Relaxed structures: Fm-3m TiN(100) on C2/m HgCdO2(100)

5 cells of TiN(100) on 2 of HgCdO2(100), with [031] along [001]; the film is strained by +3.5% and −3.4% in the plane and +0.2% along its normal. The learned potential PET-MAD placed the film on the substrate, for up to three pairs of terminations. DFT then relaxed up to 6 Å on each side of the interface, with the rest of the substrate held and the rest of the film rigid, and the same atoms of each slab alone.

The interface (16 Cd, 16 Hg, 30 N, 32 O and 30 Ti atoms), relaxed in r2SCAN+rVV10:
124
Lattice="0 6.4658 0 -6.9265 0 0 0 0 48" pbc="T T F"
O -5.194 3.6 6.644
O -1.731 3.6 6.644
Hg -5.194 5.488 7.168
Hg -1.73 5.488 7.168
Cd -3.464 2.368 7.276
Cd 0 2.368 7.276
O -5.196 0.922 7.719
O -1.732 0.922 7.719
O -6.926 2.713 9.52
O -3.463 2.713 9.52
Cd -5.196 1.331 10.055
Cd -1.732 1.331 10.055
Hg -3.463 4.574 10.133
Hg 0 4.574 10.133
O -3.465 6.443 10.726
O -0.002 6.443 10.726
O -5.195 1.889 12.295
O -1.732 1.889 12.295
Cd -3.463 0.526 12.981
Cd 0 0.526 12.981
Hg -5.195 3.759 12.981
Hg -1.732 3.759 12.981
O -5.195 5.628 13.667
O -1.732 5.628 13.667
O -3.463 1.137 15.209
O 0 1.137 15.209
Hg -3.463 3.007 15.895
Hg 0 3.007 15.895
Cd -5.195 6.24 15.895
Cd -1.732 6.24 15.895
O -3.463 4.877 16.581
O 0 4.877 16.581
O -5.195 0.385 18.123
O -1.732 0.385 18.123
Hg -5.195 2.255 18.809
Hg -1.732 2.255 18.809
Cd -3.463 5.488 18.809
Cd 0 5.488 18.809
O -5.195 4.125 19.494
O -1.732 4.125 19.494
O -3.463 6.099 21.037
O 0 6.099 21.037
Hg -3.463 1.503 21.723
Hg 0 1.503 21.723
Cd -5.195 4.736 21.723
Cd -1.732 4.736 21.723
O -3.463 3.373 22.408
O 0 3.373 22.408
O -1.779 5.29 23.932
O -5.147 5.301 23.995
Cd -3.432 3.899 24.615
Cd -0.018 3.985 24.589
Hg -1.727 0.649 24.67
Hg -5.176 0.676 24.709
O -1.709 2.515 25.321
O -5.179 2.567 25.319
O -0.166 4.791 26.692
O -3.391 4.446 26.99
Cd -5.314 3.522 27.293
Cd -1.569 3.222 27.428
Hg -3.006 6.286 27.738
Hg -6.063 6.343 28.048
O -2.561 1.585 28.639
O -6.7 2.683 28.689
Ti -6.704 2.761 30.449
Ti -2.549 1.498 30.524
N -4.633 2.13 30.734
N -1.868 3.434 30.714
N -3.246 5.991 30.714
Ti -5.312 0.198 30.793
N -0.489 0.821 30.771
N -6.021 4.702 30.769
Ti -3.952 4.05 30.863
Ti -1.17 5.352 30.866
N -5.328 0.171 32.82
Ti -0.456 0.859 32.85
N -2.559 1.475 32.807
N -6.71 2.769 32.832
N -3.934 4.069 32.823
N -1.176 5.354 32.825
Ti -4.661 2.119 32.854
Ti -1.849 3.367 32.856
Ti -6.026 4.676 32.856
Ti -3.249 6.051 32.852
Ti -5.317 0.19 34.92
Ti -2.545 1.476 34.949
Ti -3.944 4.046 34.919
Ti -1.173 5.353 34.925
N -0.479 0.826 34.977
N -4.634 2.119 34.982
Ti -6.727 2.762 34.971
N -1.859 3.412 34.977
N -6.022 4.704 34.982
N -3.246 5.997 34.975
N -5.324 0.178 37.064
Ti -0.478 0.826 37.093
N -2.554 1.472 37.064
Ti -4.634 2.119 37.093
N -6.709 2.765 37.064
Ti -1.864 3.412 37.093
N -3.939 4.058 37.064
Ti -6.02 4.705 37.093
N -1.168 5.351 37.064
Ti -3.249 5.999 37.093
Ti -5.325 0.176 39.174
N -0.476 0.824 39.195
Ti -2.555 1.469 39.174
N -4.632 2.117 39.195
Ti -6.711 2.763 39.174
N -1.861 3.41 39.195
Ti -3.94 4.056 39.174
N -6.017 4.703 39.195
Ti -1.169 5.349 39.174
N -3.246 5.996 39.195
Ti -0.474 0.823 41.175
Ti -4.63 2.116 41.175
Ti -1.86 3.409 41.175
Ti -6.016 4.702 41.175
Ti -3.245 5.996 41.175
N -5.322 0.178 41.36
N -2.551 1.471 41.36
N -6.707 2.764 41.36
N -3.936 4.058 41.36
N -1.166 5.351 41.36

The strained slab of Fm-3m TiN(100) alone (30 N and 30 Ti atoms), relaxed in r2SCAN+rVV10:
60
Lattice="0 6.4658 0 -6.9265 0 0 0 0 24" pbc="T T F"
N -0.477 0.807 6.668
N -4.633 2.1 6.669
N -1.862 3.393 6.668
N -6.018 4.686 6.668
N -3.247 5.979 6.668
Ti -5.325 0.16 6.84
Ti -2.554 1.453 6.84
Ti -6.711 2.746 6.84
Ti -3.94 4.039 6.84
Ti -1.17 5.333 6.84
N -5.325 0.16 8.815
N -2.554 1.453 8.815
N -6.71 2.746 8.815
N -3.94 4.039 8.815
N -1.169 5.333 8.815
Ti -0.476 0.807 8.857
Ti -4.633 2.1 8.857
Ti -1.862 3.393 8.857
Ti -6.017 4.686 8.857
Ti -3.248 5.979 8.857
Ti -5.325 0.16 10.914
Ti -2.554 1.453 10.914
Ti -6.711 2.746 10.914
Ti -3.94 4.04 10.914
Ti -1.169 5.333 10.914
N -0.476 0.807 10.969
N -4.632 2.1 10.969
N -1.862 3.393 10.969
N -6.018 4.686 10.969
N -3.247 5.98 10.969
N -5.323 0.16 13.044
N -2.553 1.453 13.044
N -6.709 2.746 13.044
N -3.938 4.039 13.044
N -1.167 5.333 13.044
Ti -0.478 0.807 13.074
Ti -4.634 2.1 13.074
Ti -1.863 3.394 13.074
Ti -6.019 4.687 13.074
Ti -3.248 5.98 13.074
Ti -5.324 0.158 15.155
N -0.475 0.805 15.176
Ti -2.554 1.451 15.155
N -4.631 2.098 15.176
Ti -6.71 2.744 15.155
N -1.86 3.391 15.176
Ti -3.939 4.037 15.155
N -6.016 4.684 15.176
Ti -1.169 5.33 15.155
N -3.246 5.978 15.176
Ti -0.474 0.804 17.156
Ti -4.63 2.098 17.156
Ti -1.859 3.391 17.156
Ti -6.015 4.684 17.156
Ti -3.244 5.977 17.156
N -5.321 0.159 17.34
N -2.55 1.452 17.34
N -6.706 2.746 17.34
N -3.936 4.039 17.34
N -1.165 5.332 17.34
